Relaxed structures: amorphous Y53Hf47 oxynitride with 26% N

A learned potential made each cell by melting and quenching, and DFT then relaxed it at 0 K.

A cell of the glass, with its volume free (Hf19N16O47Y22), relaxed in r2SCAN+rVV10:
104
Lattice="11.3172 0 0 0 11.3172 0 0 0 11.3172" pbc="T T T"
Y 6.651 1.316 0.244
Hf 4.611 9.356 0.301
Hf 9.185 10.548 0.419
N 11.292 4.454 0.493
N 5.749 5.02 0.581
Hf 1.054 10.95 0.563
Y 1.848 6.154 0.696
O 8.413 2.929 0.859
N 3.508 7.681 1.066
O 6.335 7.936 1.12
O 9.457 8.621 1.25
O 8.643 5.572 1.365
Y 0.365 2.413 1.55
Y 4.099 3.306 1.646
O 7.68 11.241 1.555
N 10.503 0.277 1.802
Hf 4.968 6.536 1.892
Hf 7.144 4.241 2.012
O 6.076 2.466 2.126
O 4.646 10.171 2.175
Hf 10.529 5.254 2.321
O 2.297 2.558 2.521
O 1.752 10.944 2.511
Y 8.007 7.703 2.673
N 0.911 6.258 2.774
Y 8.622 1.445 2.92
Y 2.865 8.865 2.981
O 6.657 5.913 3.13
N 4.017 5.01 3.173
N 10.853 3.593 3.34
O 0.692 8.865 3.458
O 9.626 6.545 3.758
O 4.709 7.657 3.769
Hf 11.23 10.734 3.755
O 7.786 3.373 3.865
Y 1.869 4.419 3.925
Y 2.82 0.927 3.97
Y 5.637 10.152 4.267
O 7.314 0.393 4.421
Hf 0.091 7.281 4.479
O 7.381 8.762 4.534
O 9.925 0.889 4.588
O 3.496 10.032 4.744
Hf 5.074 5.92 4.771
O 4.562 1.225 5.146
Y 8.791 4.857 5.131
O 10.169 9.641 5.132
O 1.145 0.164 5.177
O 2.056 2.715 5.261
Y 6.42 2.206 5.442
O 1.262 5.877 5.411
N 6.887 6.034 5.765
Y 11.288 2.243 5.935
Hf 8.614 11.217 6.042
O 1.005 8.24 6.163
O 5.012 3.956 6.258
O 10.364 4.158 6.362
O 9.676 7.092 6.395
Hf 7.603 7.908 6.398
O 4.051 6.512 6.481
Y 2.452 10.135 6.657
O 7.717 3.653 6.781
Y 3.357 2.326 6.936
O 5.849 8.963 6.966
Hf 2.079 6.651 7.087
Hf 10.521 8.926 7.086
N 7.109 0.737 7.187
O 9.854 1.027 7.246
N 8.603 9.564 7.343
Hf 6.331 4.946 7.469
O 3.486 0.304 7.831
O 1.161 2.048 7.887
O 0.629 10.207 8.037
Y 10.401 5.49 8.066
Hf 4.801 7.713 8.129
O 7.054 6.864 8.211
N 2.853 8.325 8.216
Y 8.246 2.262 8.395
N 1.241 5.465 8.433
O 10.887 7.849 8.765
Y 6.991 10.296 8.825
O 3.501 3.039 8.967
O 4.912 5.782 8.961
Y 11.1 0.76 9.052
N 10.133 3.317 9.332
O 6.639 3.706 9.26
Y 1.354 3.572 9.642
Hf 1.426 8.949 9.605
Y 3.51 0.799 9.929
O 5.475 8.475 9.866
Hf 4.765 4.139 10.139
O 9.167 6.136 10.105
O 8.368 0.501 10.151
O 8.283 8.929 10.295
Y 6.964 6.912 10.48
N 10.98 10.087 10.596
O 5.457 11.021 10.554
Hf 10.062 7.963 10.65
N 1.278 1.39 10.905
N 2.689 10.069 10.864
Hf 9.472 4.256 10.954
O 0.738 7.65 11.03
O 4.748 2.277 11.093
O 2.994 4.433 11.248

A cell of the glass, with its volume free (Hf19N16O44Y20), relaxed in r2SCAN+rVV10:
99
Lattice="11.118 0 0 0 11.118 0 0 0 11.118" pbc="T T T"
N 9.629 10.513 0.085
Hf 7.762 0.222 0.196
Y 5.643 2.839 0.174
N 1.718 6.769 0.332
O 10.157 6.881 0.367
O 10.63 4.242 0.538
Hf 1.025 2.81 0.607
O 7.217 4.462 0.59
N 4.456 7.337 0.611
Y 8.719 8.42 0.864
O 4.538 4.586 0.986
O 1.087 9.578 1.057
O 7.323 1.875 1.342
N 3.578 10.088 1.375
O 2.106 1.343 1.46
Hf 0.447 5.828 1.635
O 6.98 7.582 1.602
Hf 2.696 8.222 1.609
Hf 6.239 5.774 1.725
Y 5.59 9.271 1.938
O 10.645 2.005 1.955
Y 8.808 3.61 1.961
O 1.749 4.168 2.108
Y 10.729 10.869 2.237
O 4.872 2.081 2.265
O 7.547 10.568 2.372
Y 3.822 3.845 2.991
O 7.832 5.359 3.021
O 0.91 7.249 2.987
O 9.419 8.545 2.956
Y 3.196 0.475 3.13
Hf 6.572 1.239 3.169
O 10.516 4.759 3.222
O 3.594 8.082 3.395
O 5.272 5.369 3.526
O 5.192 10.847 3.561
Y 0.538 2.849 3.723
O 1.08 0.374 3.912
N 8.058 2.466 3.876
Y 9.788 6.585 4.204
O 2.616 2.619 4.386
O 6.323 8.639 4.443
Hf 8.246 9.505 4.374
O 9.748 10.931 4.398
O 5.343 2.646 4.833
Y 7.002 4.248 4.887
Y 1.912 7.876 4.868
Y 4.909 7.003 5.02
N 7.218 11.047 5.406
O 3.591 0.216 5.508
O 10.616 2.273 5.537
Hf 5.311 10.168 5.506
Hf 8.602 1.443 5.575
O 8.721 5.429 5.641
O 3.002 6.207 5.692
Hf 0.241 0.172 5.779
Hf 3.823 2.225 5.976
N 0.292 6.423 6.02
N 8.852 8.275 6.075
O 3.94 8.756 6.165
N 0.931 9.401 6.298
N 6.099 5.765 6.499
Y 10.093 4.127 6.715
N 7.959 2.924 6.795
O 9.676 0.201 7.104
N 3.35 3.9 7.147
Hf 10.755 8.086 7.126
Hf 7.838 6.539 7.207
O 1.372 1.003 7.282
Hf 1.939 5.754 7.361
Y 2.76 10.277 7.523
O 5.784 10.254 7.612
Y 7.998 9.799 7.725
O 4.07 1.26 7.832
Hf 4.897 4.943 7.914
O 0.768 4.249 8.032
N 8.802 5.219 8.437
O 7.073 7.882 8.504
O 0.676 6.983 8.641
Y 2.348 2.566 8.725
Hf 7.896 3.188 8.755
N 3.692 6.306 8.846
O 9.889 9.038 8.752
Hf 5.343 0.337 9.213
Y 10.58 0.457 9.182
O 9.805 2.695 9.195
O 5.89 3.879 9.24
O 1.352 10.191 9.439
O 3.847 9.99 9.524
N 7.111 1.353 9.664
Y 10.589 5.17 9.694
Y 5.227 8.27 9.678
O 1.093 1.479 10.233
Y 0.355 8.484 10.341
O 4.01 1.394 10.436
O 2.196 3.974 10.476
Hf 3.351 5.777 10.832
N 6.391 9.944 10.807
Hf 2.581 11.036 11.006

A cell of the glass, with its volume free (Hf19N16O44Y20), relaxed in r2SCAN+rVV10:
99
Lattice="11.1365 0 0 0 11.1365 0 0 0 11.1365" pbc="T T T"
O 2.258 6.937 0.112
O 8.886 8.505 0.062
O 4.769 8.071 0.318
N 4.275 0.193 0.42
Y 0.298 2.413 0.422
O 1.366 4.428 0.441
Hf 10.684 9.592 0.472
Hf 0.285 6.225 0.562
Y 3.45 3.477 0.823
O 4.747 5.34 0.935
O 7.232 6.071 1.091
Y 7.017 1.403 1.43
O 0.033 0.081 1.517
Hf 5.347 9.766 1.457
Y 2.335 11.016 1.524
O 2.119 2.033 1.734
N 11.054 8.022 1.721
O 7.941 3.486 1.8
O 5.436 2.919 1.94
N 9.978 5.533 1.864
Y 8.643 7.587 2.038
Y 3.509 6.995 2.107
Hf 6.257 4.764 2.344
N 3.532 9.221 2.425
O 8.355 11.122 2.476
O 10.638 2.523 2.565
O 6.6 8.552 2.684
N 5.671 0.034 3.037
Hf 9.464 4.03 3.211
O 3.377 3.812 3.442
Y 10.18 0.43 3.45
O 5.152 6.044 3.546
Y 4.598 1.966 3.775
Y 1.453 2.791 3.834
O 2.215 6.506 3.759
Y 0.132 6.901 3.84
O 7.643 5.146 3.899
Hf 7.314 10.138 4.007
N 2.799 0.54 4.208
Hf 4.029 10.02 4.227
N 8.644 8.376 4.31
O 0.022 4.598 4.376
O 0.027 9.832 4.588
O 8.857 2.712 4.69
Y 6.681 7.184 4.757
O 0.166 1.387 5.221
Y 3.583 5.3 5.175
O 5.992 2.339 5.287
N 5.777 9.757 5.53
N 8.629 11.058 5.54
N 2.762 9.182 5.708
Hf 1.458 10.878 5.669
O 2.162 3.35 5.918
Y 7.487 3.935 5.962
Hf 9.699 9.097 5.97
N 10.743 7.118 6.166
Hf 9.518 1.651 6.298
O 5.021 6.972 6.281
Hf 0.656 4.616 6.49
O 7.616 6.182 6.585
Y 6.421 0.662 6.664
N 2.178 5.958 6.769
Hf 1.471 7.881 6.77
O 9.761 4.311 6.901
O 5.491 4.376 7.096
Y 4.403 8.857 7.195
O 0.266 9.739 7.183
O 2.003 0.42 7.507
N 7.867 2.233 7.557
Hf 6.043 6.146 7.851
Y 9.424 6.297 7.86
O 8.937 8.56 7.861
O 10.349 1.161 8.073
O 4.842 1.343 8.242
Y 2.563 2.38 8.217
O 1.115 4.022 8.37
N 2.308 7.969 8.569
O 7.226 10.891 8.624
Hf 0.595 10.965 8.895
Y 5.821 3.252 8.975
Y 2.422 5.639 9.133
Hf 8.632 1.32 9.247
O 4.501 6.291 9.222
O 6.63 7.81 9.175
O 4.389 9.701 9.166
N 7.049 5.133 9.518
Hf 8.014 9.239 9.537
O 3.734 3.59 9.743
Hf 5.367 0.14 9.879
O 1.347 1.437 9.893
O 9.727 10.666 9.923
O 10.303 5.987 10.063
Hf 2.947 8.669 10.277
O 6.801 1.787 10.367
O 9.449 2.613 10.572
N 1.3 9.829 10.607
Hf 5.852 6.515 10.726
Y 8.676 4.641 11.029
O 6.744 10.23 11.088

A cell of the glass, with its volume free (Hf18N15O45Y21), relaxed in r2SCAN+rVV10:
99
Lattice="11.1674 0 0 0 11.1674 0 0 0 11.1674" pbc="T T T"
Y 6.573 3.305 0.389
Y 1.86 7.33 0.433
Hf 8.348 8.142 0.682
Y 5.41 9.325 0.663
Y 9.696 2.069 0.903
O 8.504 4.097 0.857
Hf 1.353 4.195 0.907
Y 3.394 0.963 1.067
Hf 0.461 10.403 1.182
O 9.307 6.525 1.542
O 5.192 2.252 1.735
O 9.861 9.185 1.732
O 5.691 5.118 1.786
O 0.878 5.836 1.872
N 4.227 7.625 1.974
O 1.348 8.683 2.107
N 2.253 2.797 2.152
O 7.122 8.488 2.447
O 10.753 0.655 2.5
O 7.999 0.985 2.536
O 4.819 10.748 2.479
O 2.051 11.074 2.492
O 10.271 3.312 2.684
Hf 8.945 4.889 2.704
Y 4.169 3.833 3.019
Y 10.947 7.422 2.998
Hf 6.067 1.06 3.147
Hf 5.769 6.929 3.089
Y 3.236 9.242 3.285
Hf 1.2 1.595 3.439
O 7.736 3.429 3.388
Y 8.751 10.115 3.406
O 7.618 5.952 4.001
Hf 9.269 2.148 4.294
O 10.184 5.573 4.257
O 5.074 5.346 4.383
N 5.413 2.508 4.587
O 4.88 7.945 4.694
O 6.763 10.995 4.694
O 2.659 4.239 4.787
O 1.42 6.712 4.834
N 10.218 8.618 4.801
O 2.45 1.105 4.91
O 9.402 0.301 4.964
N 0.041 2.592 4.999
Hf 6.771 4.215 5.01
Hf 0.67 4.643 5.064
O 2.498 9.264 5.365
Y 3.492 6.265 5.637
Y 8.841 6.867 5.822
N 8.084 2.745 5.897
Hf 0.711 8.327 5.984
Y 5.869 9.382 6.044
Hf 6.488 1.268 6.208
Y 3.62 2.686 6.27
N 4.606 0.317 6.519
Hf 2.577 10.993 6.52
O 6.923 5.414 6.703
N 7.785 8.528 6.693
Y 9.346 10.243 6.742
O 0.562 10.117 6.997
Hf 0.266 2.384 7.087
N 0.559 4.422 7.06
O 3.827 4.703 7.314
O 10.614 7.394 7.283
O 5.728 2.762 7.528
O 2.445 7.2 7.517
N 2.013 1.577 7.647
N 7.395 0.414 7.924
Y 8.3 2.663 8.218
Hf 5.716 4.692 8.267
N 5.433 9.195 8.274
N 10.143 1.452 8.352
O 2.846 10.168 8.468
Y 1.949 5.242 8.656
Hf 3.695 8.348 8.691
Y 5.05 0.152 8.754
O 5.085 6.559 8.842
Y 7.046 7.751 8.777
O 9.808 9.872 8.859
Y 0.723 0.014 9.196
O 7.782 4.625 9.185
Hf 10.673 8.036 9.213
Hf 8.559 0.022 9.782
O 0.411 6.346 9.892
N 8.997 7.413 10.022
O 5.269 4.111 10.133
O 7.95 1.849 10.493
Y 9.523 5.251 10.459
O 3.676 8.177 10.629
O 0.672 9.053 10.583
O 4.753 0.005 10.86
N 2.661 5.179 10.925
O 7.557 9.892 10.932
O 10.196 0.182 11.035
O 10.998 3.562 10.952
O 1.635 0.398 11.129
O 6.525 7.48 11.121
Y 4.76 6.091 11.164

A cell of the glass, with its volume free (Hf19N16O47Y22), relaxed in r2SCAN+rVV10:
104
Lattice="11.3048 0 0 0 11.3048 0 0 0 11.3048" pbc="T T T"
O 1.201 5.683 0.008
O 4.361 8.494 0.186
Y 1.614 1.755 0.346
Hf 6.375 9.129 0.388
O 3.165 0.125 0.486
O 8.513 4.305 0.698
Y 11.279 7.367 0.706
O 8.991 1.251 0.885
N 6.242 2.033 0.946
O 8.083 10.145 0.907
Y 5.116 3.997 0.954
O 1.781 8.449 1.376
O 5.611 10.744 1.487
Y 3.268 6.703 1.648
O 0.054 3.348 1.753
O 10.697 10.264 1.817
O 6.853 7.882 1.935
Hf 7.254 0.527 1.989
O 5.047 5.601 2.547
O 3.59 3.256 2.559
O 10.189 7.29 2.557
Y 4.046 0.875 2.691
O 1.669 1.431 2.658
Y 10.607 1.009 2.772
Y 8.754 8.966 2.77
Y 8.92 4.084 2.866
Hf 1.6 3.696 3.09
N 1.791 5.711 3.119
Y 1.145 9.547 3.338
Hf 6.011 7.08 3.633
O 8.312 11.037 3.563
O 6.093 1.2 3.689
O 3.937 7.767 3.669
O 6.987 4.103 3.798
N 9.148 2.148 3.916
O 2.994 10.677 3.874
Y 4.827 3.857 4.399
O 7.911 6.861 4.51
O 6.204 8.919 4.518
N 0.205 11.208 4.553
O 0.813 2.925 4.827
Hf 2.608 6.756 4.798
Y 10.511 6.939 4.785
O 9.592 9.002 4.817
O 3.689 1.921 4.896
N 9.616 4.826 5.04
N 1.143 8.14 5.019
Hf 1.878 0.929 5.123
Hf 7.53 0.998 5.098
O 5.691 5.847 5.327
Y 4.283 9.463 5.432
O 3.099 4.859 5.487
Hf 7.636 4.943 5.569
Hf 9.976 2.837 5.662
Y 7.728 8.536 6.078
Hf 10.378 10.476 6.07
N 7.96 2.747 6.262
O 8.286 10.763 6.443
O 3.05 11.034 6.453
O 5.999 0.626 6.595
N 3.517 7.671 6.676
O 10.347 1.103 6.792
Y 1.542 4.089 6.82
O 0.456 6.076 6.776
Hf 4.251 1.551 6.939
N 5.142 3.392 7.025
O 1.874 1.868 7.097
Y 4.569 5.644 7.267
N 9.522 7.726 7.354
Y 1.377 8.011 7.432
O 6.107 9.348 7.378
O 0.401 9.984 7.42
O 10.747 3.752 7.465
N 7.773 5.132 7.697
Hf 9.865 5.686 7.77
Hf 6.912 3.147 7.994
Hf 7.12 10.964 8.32
O 2.723 5.05 8.407
Y 1.926 11.155 8.466
Y 10.838 1.934 8.747
O 3.853 0.922 8.794
Y 4.682 8.537 8.825
O 5.455 6.593 8.957
N 6.977 1.467 9.283
Hf 9.323 8.299 9.342
N 2.547 9.196 9.324
O 8.836 10.408 9.32
O 9.37 3.037 9.754
Y 7.291 5.883 9.84
N 9.78 6.189 9.764
O 5.877 10.255 9.915
O 0.921 3.26 10.061
O 6.444 3.942 10.165
N 0.367 0.451 10.346
Hf 2.543 4.573 10.278
O 7.524 8.051 10.335
Y 5.004 0.952 10.602
N 10.767 8.891 10.592
Hf 7.808 2.563 10.984
O 3.479 2.883 11.035
Y 10.541 4.386 11.028
Hf 10.078 10.687 11.146
O 3.965 5.541 11.274
Hf 2.689 9.549 11.264
